Relaxed surfaces of AgTe5Se5Ta35 (P2)

Miller indices refer to the conventional cell with roughly a = 7.5 Å, b = 16.2 Å, c = 7.5 Å, beta = 90.1°. A slab's termination, or an adsorbate's site, needn't be the most stable one. Unless it was free, the lattice is the bulk crystal's, which may come from another functional.

A (010) slab (1 Ag, 5 Se, 35 Ta and 5 Te atoms), relaxed in r2SCAN+rVV10 with the first 20 atoms held:
46
Lattice="7.5461 0 0 0.0002 7.5418 0 0 0 29.3006" pbc="T T F"
Ta 0 0 12.189
Ta 3.022 1.509 12.18
Ta 6.033 3.014 12.194
Ta 1.513 4.528 12.194
Ta 4.524 6.032 12.18
Ta 5.288 0.751 13.796
Ta 0.752 2.257 13.814
Ta 3.773 3.771 13.798
Ta 6.794 5.285 13.814
Ta 2.259 6.791 13.796
Ta 0 0 15.433
Ta 3.015 1.509 15.411
Ta 6.041 3.018 15.426
Ta 1.505 4.524 15.426
Ta 4.531 6.033 15.411
Ta 5.286 0.751 16.974
Ta 0.755 2.267 17.02
Ta 3.773 3.771 16.968
Ta 6.791 5.275 17.02
Ta 2.26 6.79 16.974
Te 5.32 0.741 7.47
Te 3.773 3.771 7.47
Te 2.226 6.801 7.47
Se 0.748 2.279 7.823
Se 6.799 5.262 7.823
Ta 0 0 9.04
Ta 3.007 1.514 9.026
Ta 6.055 3.021 9.034
Ta 1.491 4.52 9.034
Ta 4.539 6.027 9.026
Ta 5.279 0.757 10.595
Ta 0.757 2.262 10.643
Ta 3.773 3.771 10.595
Ta 6.79 5.28 10.643
Ta 2.267 6.785 10.595
Ta 0 0 18.618
Ta 3.006 1.502 18.582
Ta 6.023 2.985 18.576
Ta 1.523 4.557 18.576
Ta 4.541 6.039 18.582
Se 5.245 0.761 19.832
Se 3.773 3.771 19.79
Se 2.301 6.78 19.832
Te 0.773 2.252 20.192
Te 6.774 5.29 20.192
Ag 0 0 21.769

A (010) slab (1 Ag, 5 Se, 35 Ta and 5 Te atoms), relaxed in r2SCAN+rVV10 with the first 20 atoms held:
46
Lattice="7.5461 0 0 0.0002 7.5418 0 0 0 29.3328" pbc="T T F"
Ta 5.277 0.756 12.305
Ta 3.773 3.771 12.306
Ta 2.269 6.786 12.305
Ta 0.754 2.261 12.351
Ta 6.792 5.281 12.351
Ta 0 0 13.897
Ta 3.022 1.509 13.888
Ta 6.033 3.014 13.902
Ta 1.513 4.528 13.902
Ta 4.524 6.032 13.888
Ta 5.288 0.751 15.504
Ta 0.752 2.257 15.522
Ta 3.773 3.771 15.506
Ta 6.794 5.285 15.522
Ta 2.259 6.791 15.504
Ta 0 0 17.141
Ta 3.015 1.509 17.118
Ta 6.041 3.018 17.134
Ta 1.505 4.524 17.134
Ta 4.531 6.033 17.118
Ag 0 0 7.515
Te 5.318 0.737 9.131
Te 2.229 6.805 9.131
Te 3.773 3.771 9.184
Se 0.745 2.291 9.496
Se 6.801 5.251 9.496
Ta 0 0 10.735
Ta 2.984 1.506 10.747
Ta 6.056 2.997 10.739
Ta 1.49 4.545 10.739
Ta 4.562 6.036 10.747
Ta 5.284 0.752 18.683
Ta 0.756 2.266 18.729
Ta 3.773 3.771 18.683
Ta 6.791 5.276 18.729
Ta 2.262 6.789 18.683
Ta 0 0 20.294
Ta 3.031 1.503 20.29
Ta 6.018 3.01 20.3
Ta 1.528 4.532 20.3
Ta 4.515 6.039 20.29
Se 5.258 0.761 21.513
Se 3.773 3.771 21.513
Se 2.289 6.781 21.513
Te 0.767 2.239 21.858
Te 6.779 5.302 21.858
